Relaxed crystal structures

K2SO3 (P-3m1), relaxed in r2SCAN:
{"group": "P-3m1", "cell": {"a": 5.945, "c": 6.953}, "sites": [["K", "1a", 0, 0, 0], ["K", "1b", 0, 0, 0.5], ["K", "2d", "1/3", "2/3", 0.1724], ["S", "2d", "1/3", "2/3", 0.6795], ["O", "6i", 0.1973, 0.8027, 0.7682]]}

ZnS2O6F2 (P-3), relaxed in r2SCAN:
{"group": "P-3", "cell": {"a": 4.992, "c": 6.912}, "sites": [["Zn", "1a", 0, 0, 0], ["S", "2d", "1/3", "2/3", 0.2242], ["O", "6g", 0.0728, 0.3674, 0.1756], ["F", "2d", "1/3", "2/3", 0.4496]]}

ZnS2O6F2 (R-3), relaxed in r2SCAN:
{"group": "R-3", "cell": {"a": 4.985, "c": 21.265}, "sites": [["Zn", "3a", 0, 0, 0], ["S", "6c", 0, 0, 0.2604], ["F", "6c", 0, 0, 0.1872], ["O", "18f", 0.9283, 0.6325, 0.0571]]}
